Relaxed point defects in LiAg2GaF6 (P21/c)

Each is one defect in a periodic cell, named by the atoms that it adds and removes. Nearby atoms may have rearranged, and its site needn't be the most stable one. Unless it was free, the lattice is the bulk crystal's, which may come from another functional.

O in place of one F atom (Ag16F47Ga8Li8O, charge -1), loosely relaxed in r2SCAN:
80
Lattice="-5.5051 5.4887 -7.686 -5.5051 -5.4887 -7.686 -5.5061 5.4887 7.6977" pbc="T T T"
F -10.679 0.082 -13.39
F -9.601 -1.258 -11.304
F -9.769 1.393 -11.223
Ag -11.084 2.946 -9.766
F -7.925 -2.775 -9.558
Ag -8.301 0.057 -9.593
F -7.914 2.694 -9.568
F -13.506 2.594 -9.532
F -9.797 1.58 -8.002
F -14.982 4.19 -7.957
F -9.473 -1.322 -7.905
F -9.477 4.201 -7.943
Ga -8.226 -2.743 -7.673
Li -10.998 0.005 -7.679
Li -5.533 -0.002 -7.664
Ga -8.308 2.724 -7.7
F -6.804 -1.518 -7.479
F -6.835 3.929 -7.46
F -12.337 3.967 -7.501
F -7.155 1.241 -7.439
Ag -11.043 2.679 -5.785
Ag -5.538 2.679 -5.785
F -8.645 2.783 -5.828
Ag -13.768 5.43 -5.774
Ag -8.227 5.432 -5.778
F -10.569 0.045 -5.702
F -5.146 0.139 -5.746
F -10.663 5.469 -5.706
Ag -5.593 -2.652 -5.541
Ag -8.109 -0.179 -5.539
F -12.27 4.063 -4.087
F -6.769 4.089 -4.149
F -12.432 6.733 -4.112
O -6.73 -1.355 -3.969
F -6.82 1.426 -4.039
F -6.967 6.684 -4.01
Li -2.764 2.735 -3.855
Li -8.159 -2.697 -3.825
Ga -11.001 -0.009 -3.849
Ga -5.512 0.002 -3.841
Li -8.245 2.748 -3.832
Ga -11.024 5.476 -3.837
Ga -5.515 5.478 -3.831
F -3.955 -1.169 -3.647
F -4.207 1.42 -3.642
F -9.628 4.206 -3.567
F -9.786 6.883 -3.602
F -9.722 1.369 -3.537
Ag -8.119 -0.067 -2.064
F -5.851 5.362 -1.957
F -11.38 5.468 -1.968
Ag -2.787 0.094 -1.917
F -5.696 0.161 -1.909
Ag -10.998 2.786 -1.907
F -7.88 2.775 -1.85
Ag -5.459 2.766 -1.928
Ag -8.287 5.535 -1.914
Ag -11.007 8.283 -1.911
F -9.642 1.461 -0.334
F -4.146 1.508 -0.185
F -9.502 4.159 -0.24
F -9.744 7.013 -0.193
Li -10.985 0.031 -0.007
Li -5.488 0.002 0.009
Ga -8.267 2.723 0.005
Ga -8.28 8.224 0.011
F -1.493 1.308 0.225
F -7.009 1.318 0.282
F -6.866 3.981 0.333
F -7.073 6.78 0.305
F -8.686 2.684 1.863
Ag -5.484 2.664 1.917
F -3.066 2.711 1.882
F -8.602 8.327 1.874
Ag -8.27 5.398 1.951
F -6.749 4.075 3.521
F -6.871 6.764 3.562
Li -8.259 2.743 3.842
F -4.171 4.153 4.127
F -5.902 5.448 5.697

O in place of one F atom (Ag16F47Ga8Li8O, charge +1, atomic moments summing to 1.9 μB), loosely relaxed in r2SCAN:
80
Lattice="-5.5051 5.4887 -7.686 -5.5051 -5.4887 -7.686 -5.5061 5.4887 7.6977" pbc="T T T"
F -10.671 0.061 -13.42
F -9.451 -1.17 -11.345
F -9.872 1.476 -11.268
Ag -8.298 0.158 -9.599
F -13.453 2.698 -9.583
Ag -10.983 2.885 -9.574
F -7.947 -2.798 -9.546
F -7.993 2.77 -9.529
F -9.339 -1.197 -7.855
F -9.772 1.659 -7.868
F -14.887 4.261 -7.906
F -9.312 4.36 -7.761
Ga -8.248 -2.744 -7.681
Ga -13.755 2.742 -7.699
Ga -8.24 2.776 -7.646
F -7.123 1.243 -7.474
F -12.24 3.892 -7.489
F -6.681 -1.694 -7.413
F -6.715 3.899 -7.421
Ag -8.255 -0.112 -5.768
Ag -11.019 2.62 -5.77
Ag -5.476 2.568 -5.803
F -8.538 2.836 -5.769
Ag -13.736 5.347 -5.764
F -5.19 0.018 -5.726
F -10.718 0.066 -5.712
F -10.645 5.595 -5.688
Ag -8.176 5.401 -5.639
Ag -5.752 -3.073 -5.547
F -6.669 -1.522 -4.06
F -7.012 1.118 -4.069
F -6.58 3.873 -4.071
F -12.153 3.99 -4.106
O -7.095 6.473 -4.08
F -12.528 6.675 -4.069
Li -2.784 -2.718 -3.876
Ga -5.501 -0.011 -3.851
Li -8.25 2.663 -3.829
Ga -5.461 5.414 -3.839
Ga -11.048 5.502 -3.834
F -9.536 -1.159 -3.625
F -4.03 -1.182 -3.597
F -9.866 1.496 -3.607
F -4.347 1.488 -3.633
F -9.494 4.368 -3.625
F -9.879 6.991 -3.543
Ag -8.123 5.682 -2.179
F -5.8 -0.044 -1.964
Ag -11.01 2.875 -1.953
F -11.378 5.417 -1.971
Ag -8.269 0.126 -1.911
Ag -2.779 0.104 -1.934
F -7.908 2.664 -1.882
Ag -5.486 2.799 -1.918
F -5.772 5.334 -1.947
Ag -11.049 8.355 -1.889
F -9.276 4.389 -0.451
F -9.814 1.655 -0.262
F -4.285 1.64 -0.212
F -9.772 7.105 -0.235
Li -10.985 0.003 -0.029
Li -5.506 0.027 0.028
Ga -8.303 2.793 -0.012
Li -10.965 5.456 -0.02
Li -5.512 5.47 0.031
F -7.118 6.708 0.138
F -1.685 1.157 0.266
F -7.177 1.269 0.289
F -6.761 3.891 0.261
F -8.784 2.902 1.824
Ag -5.526 2.654 1.922
F -3.054 2.755 1.895
Ag -8.24 5.409 1.904
F -8.529 8.248 1.862
F -6.686 3.993 3.606
F -7.015 6.653 3.649
Ga -5.526 5.488 3.85
Li -8.244 8.218 3.843
Li -2.843 2.801 3.866
F -5.833 5.421 5.725

O in place of one F atom (Ag16F47Ga8Li8O, atomic moments summing to 0.9 μB), loosely relaxed in r2SCAN:
80
Lattice="-5.5051 5.4887 -7.686 -5.5051 -5.4887 -7.686 -5.5061 5.4887 7.6977" pbc="T T T"
F -10.721 0.089 -13.395
F -9.534 -1.181 -11.326
F -9.87 1.481 -11.253
Ag -11.132 2.959 -9.848
F -7.945 -2.794 -9.573
Ag -8.281 0.105 -9.623
F -7.923 2.677 -9.572
F -13.468 2.603 -9.537
F -9.921 1.736 -8.079
F -9.414 -1.243 -7.92
F -14.92 4.229 -7.925
F -9.392 4.297 -7.937
Ga -8.257 -2.733 -7.7
Li -10.984 0.024 -7.679
Li -5.532 0.008 -7.696
Ga -8.327 2.733 -7.709
Li -10.986 5.48 -7.674
F -6.771 -1.565 -7.483
F -12.273 3.902 -7.542
F -6.783 3.859 -7.474
F -7.279 1.173 -7.419
Ag -5.528 2.638 -5.791
Ag -11.057 2.65 -5.773
F -8.655 2.802 -5.838
Ag -13.771 5.399 -5.753
Ag -8.245 5.365 -5.777
Ag -5.572 -2.76 -5.669
F -10.521 0.056 -5.704
F -5.187 0.084 -5.732
F -10.705 5.51 -5.712
Ag -8.019 -0.345 -5.495
F -6.951 1.228 -4.067
F -6.684 3.982 -4.099
F -12.489 6.677 -4.071
O -6.579 -1.521 -3.978
F -12.197 4.016 -4.049
F -7.031 6.612 -4.016
Ga -10.962 0.005 -3.852
Li -8.272 2.748 -3.855
Ga -5.462 0.009 -3.831
Li -13.761 2.757 -3.841
Ga -11.016 5.489 -3.834
Ga -5.519 5.464 -3.838
Li -8.269 8.17 -3.8
F -9.519 -1.219 -3.565
F -3.919 -1.137 -3.607
F -9.772 1.459 -3.559
F -4.3 1.497 -3.646
F -9.547 4.298 -3.606
F -9.844 6.97 -3.625
F -5.833 5.386 -1.966
F -11.326 5.468 -1.957
Ag -8.204 0.091 -1.92
F -5.738 0.057 -1.932
Ag -2.724 0.134 -1.918
F -7.945 2.714 -1.852
Ag -10.991 2.837 -1.913
Ag -5.498 2.823 -1.914
Ag -8.279 5.538 -1.892
Ag -11.001 8.342 -1.909
F -9.747 1.56 -0.216
F -4.238 1.592 -0.184
F -9.45 4.221 -0.202
F -9.778 7.068 -0.177
Li -11.008 0.013 0.011
Ga -8.275 2.739 0.022
Ga -8.267 8.217 0.023
F -7.099 1.255 0.246
F -1.584 1.272 0.231
F -6.8 3.925 0.264
F -7.118 6.724 0.29
Ag -5.516 2.622 1.903
F -8.611 2.759 1.896
F -3.053 2.807 1.88
F -8.561 8.325 1.888
Ag -8.251 5.365 1.957
F -6.641 4.025 3.566
F -6.913 6.692 3.572
Li -8.22 2.748 3.851
F -5.819 5.448 5.707

One interstitial H atom (Ag16F48Ga8HLi8, charge +1), loosely relaxed in r2SCAN:
81
Lattice="-5.5051 5.4887 -7.686 -5.5051 -5.4887 -7.686 -5.5061 5.4887 7.6977" pbc="T T T"
F -10.562 -0.121 -13.439
Ga -10.953 -0.04 -11.604
F -9.855 1.479 -11.418
F -9.573 -1.256 -11.195
Ag -8.238 0.069 -9.61
F -13.406 2.634 -9.595
F -7.953 2.741 -9.565
Ag -10.992 2.807 -9.626
F -7.81 -2.967 -9.383
F -9.526 -1.34 -8.04
F -9.678 1.433 -7.994
F -14.978 4.159 -7.992
F -9.552 4.098 -7.891
Li -5.505 0.05 -7.679
Ga -8.281 2.686 -7.703
Li -16.414 5.433 -7.669
Li -11.033 5.465 -7.695
Ga -8.291 -2.696 -7.584
F -7.006 1.307 -7.49
F -12.334 3.948 -7.473
F -6.845 -1.492 -7.377
F -6.921 4.003 -7.41
Ag -5.214 -2.43 -5.769
F -8.633 2.606 -5.825
Ag -5.517 2.692 -5.793
Ag -8.532 5.115 -5.785
Ag -13.661 5.402 -5.782
F -10.689 0.023 -5.663
Ag -8.253 0.005 -5.713
F -5.164 0.152 -5.69
Ag -11.089 2.638 -5.749
F -10.867 5.545 -5.692
H -6.927 6.867 -5.696
F -6.909 6.785 -4.593
F -6.783 4.134 -4.162
F -6.716 -1.391 -4.087
F -6.918 1.29 -4.012
F -12.248 4.01 -4.004
F -12.511 6.673 -3.935
Li -8.354 -2.627 -3.814
Ga -11.026 0.018 -3.78
Ga -5.494 0.053 -3.811
Li -8.271 2.718 -3.822
Li -2.748 2.715 -3.816
Ga -11.051 5.476 -3.797
Li -13.741 8.229 -3.802
F -4.06 -1.207 -3.664
F -9.591 4.258 -3.67
F -9.801 1.455 -3.556
F -9.812 6.912 -3.623
F -9.593 -1.198 -3.488
F -4.265 1.469 -3.516
F -5.966 5.636 -2.126
F -5.796 -0.05 -1.948
Ag -2.794 0.021 -1.885
Ag -8.238 0.098 -1.909
Ag -10.95 2.828 -1.872
F -7.97 2.792 -1.885
Ag -5.505 2.79 -1.872
F -11.285 5.39 -1.92
Ag -8.344 5.532 -1.91
Ag -11.021 8.301 -1.901
F -9.695 6.993 -0.263
F -9.674 1.539 -0.173
F -4.082 1.428 -0.081
F -9.456 4.186 -0.102
Ga -8.209 2.743 -0.006
Li -5.512 5.496 -0.003
Ga -8.256 8.208 -0.025
F -7.001 1.292 0.122
F -6.772 3.974 0.168
F -7.042 6.771 0.253
F -1.487 1.38 0.797
F -8.371 2.723 1.89
F -3.208 2.964 1.932
Ag -8.199 5.416 1.95
F -8.596 8.273 1.856
Ag -5.601 2.663 1.965
F -6.962 6.712 3.632
F -6.714 4.045 3.687
F -5.879 5.529 5.791

One interstitial H atom (Ag16F48Ga8HLi8, charge -1), loosely relaxed in r2SCAN:
81
Lattice="-5.5051 5.4887 -7.686 -5.5051 -5.4887 -7.686 -5.5061 5.4887 7.6977" pbc="T T T"
F -10.564 -0.045 -13.391
Ga -10.991 0 -11.531
F -9.744 1.413 -11.273
F -9.647 -1.297 -11.203
Ag -8.205 -0.025 -9.567
F -13.417 2.69 -9.566
Ag -10.978 2.762 -9.61
F -7.898 -2.823 -9.52
F -8.036 3.005 -9.546
F -9.522 -1.344 -7.986
F -9.648 1.477 -7.979
F -15.035 4.157 -7.978
F -9.537 4.149 -7.765
Ga -8.266 2.759 -7.686
Li -16.503 5.478 -7.682
Li -11.049 5.463 -7.67
F -6.995 1.353 -7.644
F -12.361 3.99 -7.483
F -6.904 -1.465 -7.377
F -6.865 4.02 -7.363
Ag -5.484 -2.794 -5.793
Ag -8.216 0.004 -5.769
F -8.522 2.576 -5.809
Ag -5.528 2.71 -5.765
Ag -13.693 5.58 -5.758
F -10.63 0.049 -5.708
F -5.264 0.211 -5.727
Ag -11.028 2.723 -5.747
F -10.609 5.253 -5.659
Ag -8.271 5.433 -5.727
H -12.356 6.776 -5.723
F -6.772 -1.389 -4.179
F -6.86 6.775 -4.173
F -6.763 4.103 -4.143
F -12.326 4.076 -3.998
Ga -5.494 -0.005 -3.855
F -6.911 1.265 -3.892
F -4.071 -1.247 -3.81
Li -8.276 2.754 -3.826
Li -2.767 2.756 -3.831
Ga -11.025 5.439 -3.796
Li -13.729 8.213 -3.848
F -9.623 4.137 -3.676
F -9.621 -1.289 -3.565
F -9.735 1.361 -3.562
F -9.706 6.806 -3.598
F -4.252 1.41 -3.549
F -12.364 6.751 -3.402
F -5.699 -0.266 -2
Ag -8.243 -0.006 -1.97
F -5.894 5.523 -1.989
Ag -2.827 0.028 -1.92
Ag -10.982 2.754 -1.923
Ag -5.558 2.786 -1.906
F -8.059 3.034 -1.91
F -11.141 5.198 -1.889
Ag -8.33 5.528 -1.919
Ag -11.039 8.271 -1.921
F -7.018 1.348 -0.387
F -9.686 1.545 -0.264
F -4.144 1.439 -0.234
F -9.687 7.006 -0.246
F -9.473 4.234 -0.072
Ga -2.777 2.737 0.023
Ga -8.239 2.771 -0.022
Li -10.984 5.487 0.011
Li -5.513 5.476 0.006
Ga -8.271 8.244 0
F -6.795 3.974 0.244
F -1.5 1.355 0.338
F -7.037 6.818 0.284
F -8.649 2.83 1.84
Ag -5.556 2.473 1.945
F -3.208 2.82 1.877
Ag -8.25 5.406 1.926
F -8.622 8.323 1.87
F -6.756 4.079 3.58
F -6.897 6.756 3.577
Li -2.757 2.736 3.838
Ga -5.51 5.472 3.841
F -5.886 5.471 5.716

One interstitial H atom (Ag16F48Ga8HLi8, atomic moments summing to 0.8 μB), relaxed in r2SCAN:
81
Lattice="-5.5051 5.4887 -7.686 -5.5051 -5.4887 -7.686 -5.5061 5.4887 7.6977" pbc="T T T"
F -10.654 0.061 -13.431
Ga -10.994 0.042 -11.56
F -9.563 -1.191 -11.312
F -9.791 1.491 -11.321
Ag -8.286 0.059 -9.582
F -13.41 2.719 -9.571
Ag -10.972 2.799 -9.59
F -7.899 -2.763 -9.534
F -7.92 2.712 -9.541
F -15.075 4.083 -7.957
F -9.617 1.449 -7.899
F -9.542 4.126 -7.924
Li -5.511 0.049 -7.688
Ga -8.251 2.756 -7.668
Li -11.002 5.488 -7.679
F -12.399 4.043 -7.46
F -7.115 -1.295 -7.409
F -6.94 1.411 -7.403
F -6.88 4.046 -7.42
Ag -5.558 -2.758 -5.908
Ag -11.044 2.692 -5.772
Ag -5.502 2.703 -5.771
F -8.606 2.775 -5.791
Ag -13.73 5.435 -5.78
Ag -8.295 0 -5.737
F -5.151 0 -5.741
F -10.691 0.065 -5.679
F -10.675 5.447 -5.673
Ag -8.275 5.41 -5.724
F -6.922 6.756 -4.152
F -6.662 -1.489 -4.134
F -6.939 1.199 -4.091
F -6.713 4.081 -4.096
F -12.454 6.684 -4.051
F -12.225 4.002 -4.042
Li -8.255 -2.74 -3.856
Ga -5.483 -0.014 -3.867
Li -2.756 -2.743 -3.846
Li -13.756 2.746 -3.832
Li -8.257 2.744 -3.821
Ga -11.022 5.451 -3.802
F -9.574 -1.196 -3.586
F -4.021 -1.203 -3.619
F -4.296 1.459 -3.639
F -9.799 6.902 -3.581
F -9.852 1.492 -3.544
F -9.59 4.225 -3.524
F -5.82 -0.06 -1.997
Ag -5.47 2.824 -1.97
F -5.836 5.536 -2.003
Ag -8.237 5.573 -1.953
Ag -8.217 0.003 -1.941
Ag -2.785 0.069 -1.897
F -7.84 2.706 -1.872
F -11.362 5.433 -1.931
Ag -11.01 8.279 -1.906
Ag -10.955 2.764 -1.768
F -9.399 1.3 -0.271
F -4.199 1.463 -0.277
F -4.137 4.111 -0.311
F -9.358 4.202 -0.278
F -9.632 6.938 -0.255
H -11.009 2.749 0.011
Ga -8.162 2.735 0.002
Ga -2.845 2.757 0.006
Li -5.51 5.493 0.003
Ga -8.259 8.226 -0.008
Li -11.001 10.934 0.012
F -6.97 6.854 0.249
F -1.647 1.292 0.289
F -6.87 1.38 0.319
F -6.807 4.028 0.287
F -8.613 2.764 1.856
F -3.167 2.787 1.88
Ag -8.222 5.422 1.908
F -8.592 8.269 1.865
Ag -5.538 2.669 1.979
F -6.712 4.033 3.648
F -6.986 6.696 3.628
Ga -5.526 5.505 3.877
F -5.856 5.492 5.751

Pd in place of one Ag atom (Ag15F48Ga8Li8Pd, charge +1), relaxed in r2SCAN:
80
Lattice="-5.5051 5.4887 -7.686 -5.5051 -5.4887 -7.686 -5.5061 5.4887 7.6977" pbc="T T T"
F -11.282 0.277 -13.341
F -9.498 -1.194 -11.851
F -9.959 1.494 -11.41
Ag -8.296 0.046 -9.587
F -8.097 2.623 -9.566
Ag -11.009 2.826 -9.612
F -13.929 3.06 -9.573
F -8.36 -2.453 -9.548
F -9.471 4.226 -7.885
F -9.795 1.566 -7.785
Ga -8.233 -2.75 -7.67
Li -5.579 0.062 -7.687
Ga -8.298 2.747 -7.678
F -12.246 3.777 -7.663
Li -10.997 5.482 -7.681
F -6.722 -1.58 -7.613
F -6.805 3.933 -7.582
F -7.121 1.274 -7.469
F -9.418 -1.29 -7.379
F -14.947 4.266 -7.385
Ag -8.233 5.446 -5.852
Ag -5.501 -2.741 -5.77
F -5.251 -0.114 -5.75
Ag -8.261 0.024 -5.762
Ag -11.01 2.746 -5.763
Ag -5.486 2.685 -5.773
F -8.5 2.884 -5.788
Ag -13.732 5.483 -5.757
F -11.213 0.266 -5.726
F -10.702 5.356 -5.635
F -9.548 -1.146 -4.124
F -6.969 1.146 -4.082
F -12.549 6.663 -4.063
F -6.636 3.91 -3.956
Li -8.327 -2.674 -3.852
Li -2.764 -2.74 -3.856
F -6.674 -1.537 -3.917
Ga -5.498 -0.033 -3.862
F -12.047 3.975 -3.854
Ga -11.014 0.032 -3.845
F -4.314 1.46 -3.797
Li -8.185 2.681 -3.843
Ga -5.499 5.409 -3.82
Ga -11.02 5.561 -3.786
F -9.922 7.09 -3.785
F -9.831 1.529 -3.747
F -4.024 -1.212 -3.642
F -9.335 4.527 -3.355
F -7.175 6.446 -3.336
Ag -8.289 0.038 -1.952
F -5.739 0.049 -1.976
F -5.266 5.172 -1.963
Ag -2.755 -0.031 -1.927
F -7.959 2.524 -1.892
Ag -11.106 2.731 -1.908
Ag -5.445 2.673 -1.923
Pd -8.263 5.489 -1.918
F -11.308 5.632 -1.933
Ag -11.083 8.291 -1.91
F -9.216 4.409 -0.483
F -7.295 6.562 -0.499
F -1.546 1.275 -0.281
F -9.754 1.698 -0.117
F -9.867 7.141 -0.05
Li -0.014 0.011 0.003
F -4.225 1.554 -0.045
Ga -8.179 2.737 -0.036
Li -5.442 5.413 0.008
Ga -8.334 8.243 -0.032
F -6.678 3.862 0.109
F -7.066 1.22 0.252
F -8.502 2.968 1.811
F -8.1 7.88 1.807
F -2.604 2.442 1.896
Ag -5.438 2.739 1.929
Ag -8.227 5.446 2.022
F -6.703 4.032 3.752
Li -8.252 8.219 3.854
F -6.98 6.696 4.124
F -5.319 5.286 5.721

Pd in place of one Ag atom (Ag15F48Ga8Li8Pd, charge +3), loosely relaxed in r2SCAN:
80
Lattice="-5.5051 5.4887 -7.686 -5.5051 -5.4887 -7.686 -5.5061 5.4887 7.6977" pbc="T T T"
F -10.535 0.009 -13.439
Li -8.251 2.74 -11.513
F -9.676 -1.178 -11.103
F -9.956 1.439 -11.147
Ag -8.329 0.116 -9.561
F -13.214 2.355 -9.553
F -8.041 2.696 -9.552
Ag -10.843 3.004 -9.601
F -7.911 -2.763 -9.543
F -14.834 4.137 -8.108
F -9.528 -1.261 -8.012
F -9.799 1.566 -7.858
F -9.439 4.268 -7.902
Ga -8.293 -2.699 -7.684
Ga -8.302 2.756 -7.669
F -7.076 1.328 -7.475
F -12.235 3.854 -7.521
F -6.806 3.967 -7.494
F -6.887 -1.468 -7.362
Ag -8.256 5.41 -5.933
Ag -5.473 -2.819 -5.814
Ag -8.259 -0.01 -5.825
Ag -11.021 2.555 -5.776
Ag -5.525 2.635 -5.84
F -8.621 2.826 -5.804
Ag -13.692 5.383 -5.815
F -10.653 -0.035 -5.657
F -5.159 0.133 -5.744
F -10.605 5.582 -5.543
F -6.931 6.77 -4.395
F -6.73 4.04 -4.316
Li -8.189 -2.435 -4.052
F -6.6 -1.461 -4.12
F -7.017 1.175 -4.092
F -12.054 3.838 -4.072
F -12.55 6.582 -4.003
Ga -5.485 0.062 -3.877
Ga -5.558 5.474 -3.937
Ga -10.993 -0.011 -3.791
Li -8.196 2.711 -3.844
Li -2.759 2.706 -3.813
F -3.962 -1.108 -3.7
Ga -11.106 5.408 -3.743
F -9.909 1.556 -3.611
F -4.357 1.551 -3.595
F -9.461 -1.136 -3.508
F -9.329 4.512 -3.371
F -9.943 6.978 -3.251
Pd -8.348 6.074 -2.506
F -6.457 5.398 -2.134
F -5.803 -0.04 -1.999
Ag -2.766 0.144 -1.932
Ag -8.221 0.155 -1.918
F -7.887 2.633 -1.865
Ag -5.508 2.851 -1.88
F -11.435 5.299 -1.912
Ag -10.99 2.766 -1.782
Ag -11.126 8.43 -1.744
F -9.696 7.032 -0.259
F -9.652 1.476 -0.21
F -4.194 1.53 -0.222
F -9.505 4.127 -0.2
Li -10.973 0.05 0.011
Li -5.502 0.046 0.005
Ga -8.239 2.745 -0.001
Li -10.955 5.457 0.003
Li -5.593 5.46 0.107
Ga -8.221 8.17 0.068
F -7.014 1.277 0.283
F -1.52 1.371 0.276
F -6.793 3.932 0.255
F -7.102 6.702 0.459
F -8.56 2.75 1.899
F -3.221 2.843 1.863
F -8.619 8.411 1.904
Ag -5.602 2.626 1.952
Ag -8.254 5.303 1.975
F -7.051 6.556 3.625
F -6.585 3.918 3.72
F -5.822 5.502 5.763

Pd in place of one Ag atom (Ag15F48Ga8Li8Pd, charge -1), relaxed in r2SCAN:
80
Lattice="-5.5051 5.4887 -7.686 -5.5051 -5.4887 -7.686 -5.5061 5.4887 7.6977" pbc="T T T"
F -10.685 -0.028 -13.359
F -9.726 -1.245 -11.164
F -9.86 1.408 -11.238
Ag -8.266 0.089 -9.689
F -7.898 -2.883 -9.565
F -13.488 2.728 -9.554
F -7.897 2.701 -9.573
Ag -11.057 2.824 -9.585
F -9.411 -1.287 -8.062
F -9.658 1.477 -7.979
F -9.531 4.153 -7.99
F -15.053 4.201 -7.949
Ga -8.248 -2.738 -7.696
Li -10.92 -0.045 -7.677
Li -5.592 0.062 -7.696
Ga -13.778 2.789 -7.682
Ga -8.273 2.752 -7.707
F -6.878 4.031 -7.483
F -12.397 4.086 -7.524
F -6.894 -1.45 -7.448
F -7.028 1.356 -7.386
F -12.395 1.516 -7.375
Ag -5.451 -2.773 -5.835
Ag -5.515 2.728 -5.777
F -8.641 2.823 -5.845
Ag -8.293 5.438 -5.771
Ag -13.798 5.478 -5.766
Ag -8.259 -0.083 -5.749
F -5.102 -0.051 -5.74
F -10.674 -0.016 -5.746
Ag -11.055 2.765 -5.737
F -10.719 5.389 -5.695
F -6.871 1.232 -4.238
F -6.955 6.768 -4.189
F -6.718 -1.44 -4.075
F -6.822 4.058 -4.107
F -12.471 6.715 -4.125
F -12.31 4.079 -3.964
Ga -5.472 -0.012 -3.89
Li -8.276 2.74 -3.851
Li -2.761 2.722 -3.857
Ga -11.017 5.475 -3.803
Ga -5.626 5.493 -3.806
Li -8.255 8.177 -3.829
F -9.802 1.43 -3.714
F -4.24 1.424 -3.661
F -9.812 6.931 -3.708
F -9.626 -1.251 -3.595
F -4.073 -1.27 -3.586
F -9.659 4.199 -3.559
F -5.799 0.03 -2.018
F -7.855 2.297 -1.985
F -11.397 5.66 -1.964
Ag -8.271 -0.039 -1.947
Ag -2.768 0.048 -1.941
Ag -10.986 2.734 -1.942
Ag -5.47 2.749 -1.935
F -6.119 5.502 -1.94
Ag -10.968 8.289 -1.919
Pd -8.192 4.995 -1.189
F -9.911 4.127 -0.343
F -9.616 1.547 -0.159
F -4.134 1.469 -0.191
Ga -8.111 2.775 -0.107
F -9.732 7.081 -0.11
Li -10.996 0.048 0.01
Li -5.54 0.023 -0.014
F -7.035 1.244 0.288
F -1.48 1.349 0.29
F -6.356 3.679 0.253
Ag -8.167 5.399 1.662
F -8.514 2.917 1.783
F -3.078 2.84 1.859
F -8.582 8.405 1.887
Ag -5.472 2.585 2.051
F -6.965 6.71 3.504
F -6.766 4.071 3.652
Li -8.255 2.787 3.818
Ga -5.532 5.494 3.804
F -5.843 5.562 5.689

Pd in place of one Ag atom (Ag15F48Ga8Li8Pd, atomic moments summing to 1 μB), relaxed in r2SCAN:
80
Lattice="-5.5051 5.4887 -7.686 -5.5051 -5.4887 -7.686 -5.5061 5.4887 7.6977" pbc="T T T"
F -11.071 0.2 -13.378
F -9.464 -1.134 -11.662
F -9.928 1.534 -11.376
F -8.15 -2.577 -9.557
Ag -8.318 0.055 -9.601
F -8.041 2.652 -9.56
Ag -11.06 2.841 -9.604
F -13.698 3.025 -9.578
F -9.394 4.279 -7.89
F -9.817 1.638 -7.813
Li -5.532 0.032 -7.69
Ga -8.274 2.75 -7.675
Li -11.008 5.479 -7.68
Li -5.526 5.488 -7.675
F -9.374 -1.219 -7.575
F -14.901 4.294 -7.581
F -6.717 -1.634 -7.507
F -7.16 1.223 -7.465
F -12.235 3.817 -7.524
F -6.741 3.873 -7.533
Ag -5.49 -2.786 -5.754
Ag -10.993 2.718 -5.754
Ag -5.46 2.663 -5.766
F -8.51 2.868 -5.789
Ag -13.779 5.438 -5.762
Ag -8.283 -0.05 -5.742
F -5.206 0.019 -5.728
F -11.013 0.196 -5.737
Ag -8.205 5.436 -5.75
F -10.718 5.469 -5.691
F -7.018 1.141 -4.068
F -6.648 -1.524 -4.029
F -6.606 3.93 -3.99
F -12.107 3.951 -3.979
F -12.564 6.613 -4.047
F -9.505 -1.1 -3.905
Li -2.773 -2.74 -3.842
Ga -5.512 -0.001 -3.848
Li -8.24 2.73 -3.833
Ga -11.02 5.511 -3.814
Ga -5.506 5.464 -3.813
Li -8.293 8.225 -3.813
F -9.916 1.548 -3.679
F -4.385 1.528 -3.668
F -9.959 7.085 -3.714
F -4.008 -1.146 -3.634
F -9.454 4.428 -3.552
F -7.08 6.541 -3.594
F -5.802 -0.024 -1.967
Ag -8.335 0.055 -1.918
Ag -2.755 0.062 -1.93
F -8.013 2.552 -1.872
Ag -11.07 2.823 -1.899
Ag -5.543 2.765 -1.909
F -5.365 5.26 -1.944
F -11.35 5.492 -1.948
Pd -8.265 5.485 -1.918
Ag -11.062 8.3 -1.926
F -9.344 4.296 -0.287
F -4.292 1.627 -0.156
F -7.208 6.655 -0.221
F -9.8 1.628 -0.129
F -9.863 7.173 -0.141
F -1.638 1.202 -0.048
Ga -8.256 2.738 0.001
Ga -2.752 2.74 0.016
Li -5.5 5.478 -0.011
Ga -8.291 8.227 -0.029
F -7.125 1.221 0.247
F -6.723 3.856 0.171
F -2.842 2.541 1.906
Ag -5.474 2.658 1.919
F -8.533 2.874 1.872
Ag -8.203 5.431 1.919
F -8.327 7.996 1.85
F -6.658 3.976 3.673
Ga -5.534 5.504 3.84
Li -8.263 8.235 3.847
F -7.073 6.619 3.901
F -5.582 5.341 5.732
